Relaxed structures: H2Cd2O3

Sheets with different numbers of (0001) layers were taken from layered H2Cd2O3, stacked as in the bulk. Indices refer to the conventional cell of the ordered crystal (P-3m1). Each sheet stands free in vacuum, and its atoms and in-plane lattice relaxed.

H2Cd2O3 (P-3m1), relaxed in HSE06+D3 (VASP):
{"group": "P-3m1", "cell": {"a": 3.419, "c": 7.704}, "sites": [["Cd", "2d", "1/3", "2/3", 0.1724], ["H", "2d", "1/3", "2/3", 0.5528], ["O", "1a", 0, 0, 0], ["O", "2d", "1/3", "2/3", 0.6776]]}

H2Cd2O3 (P-3m1), relaxed in rVV10 (our DFT code):
{"group": "P-3m1", "cell": {"a": 3.474, "c": 7.697}, "sites": [["Cd", "2d", "1/3", "2/3", 0.1752], ["H", "2d", "1/3", "2/3", 0.5475], ["O", "1a", 0, 0, 0], ["O", "2d", "1/3", "2/3", 0.6742]]}

A sheet of H2Cd2O3 (P-3m1), 1 layer, relaxed in HSE06+D3 (VASP):
7
Lattice="3.4279 0 0 -1.7139 2.9686 0 0 0 19.9659" pbc="T T F"
H 0 1.979 6.548
O 0 1.979 7.507
Cd 1.714 0.99 8.653
O 0 0 9.983
Cd 0 1.979 11.312
O 1.714 0.99 12.459
H 1.714 0.99 13.418

A sheet of H2Cd2O3 (P-3m1), 1 layer, relaxed in rVV10 (our DFT code):
7
Lattice="3.4826 0 0 -1.7413 3.016 0 0 0 19.9659" pbc="T T F"
H 0 2.011 6.519
O 0 2.011 7.489
Cd 1.741 1.005 8.635
O 0 0 9.983
Cd 0 2.011 11.331
O 1.741 1.005 12.476
H 1.741 1.005 13.447

A sheet of H2Cd2O3 (P-3m1), 1 layer, relaxed in r2SCAN+D3(BJ) (our DFT code):
7
Lattice="3.4173 0 0 -1.7086 2.9595 0 0 0 19.9659" pbc="T T F"
H 0 1.973 6.561
O 0 1.973 7.52
Cd 1.709 0.986 8.663
O 0 0 9.983
Cd 0 1.973 11.303
O 1.709 0.986 12.446
H 1.709 0.986 13.405

A sheet of H2Cd2O3 (P-3m1), 2 layers, relaxed in HSE06+D3 (VASP):
14
Lattice="3.4233 0 0 -1.7116 2.9647 0 0 0 27.6631" pbc="T T F"
H 0 1.976 6.53
O 0 1.976 7.489
Cd 1.712 0.988 8.638
O 0 0 9.968
Cd 0 1.976 11.298
O 1.712 0.988 12.452
H 1.712 0.988 13.413
H 0 1.976 14.25
O 0 1.976 15.211
Cd 1.712 0.988 16.366
O 0 0 17.695
Cd 0 1.976 19.025
O 1.712 0.988 20.174
H 1.712 0.988 21.133

A sheet of H2Cd2O3 (P-3m1), 2 layers, relaxed in rVV10 (our DFT code):
14
Lattice="3.4788 0 0 -1.7394 3.0127 0 0 0 27.6631" pbc="T T F"
H 0 2.008 6.522
O 0 2.008 7.492
Cd 1.739 1.004 8.64
O 0 0 9.989
Cd 0 2.008 11.335
O 1.739 1.004 12.492
H 1.739 1.004 13.467
H 0 2.008 14.196
O 0 2.008 15.171
Cd 1.739 1.004 16.328
O 0 0 17.675
Cd 0 2.008 19.024
O 1.739 1.004 20.171
H 1.739 1.004 21.141

A sheet of H2Cd2O3 (P-3m1), 2 layers, relaxed in r2SCAN+D3(BJ) (our DFT code):
14
Lattice="3.4114 0 0 -1.7057 2.9543 0 0 0 27.6631" pbc="T T F"
H 0 1.97 6.604
O 0 1.97 7.563
Cd 1.706 0.985 8.709
O 0 0 10.03
Cd 0 1.97 11.351
O 1.706 0.985 12.505
H 1.706 0.985 13.468
H 0 1.97 14.196
O 0 1.97 15.158
Cd 1.706 0.985 16.312
O 0 0 17.633
Cd 0 1.97 18.954
O 1.706 0.985 20.101
H 1.706 0.985 21.059
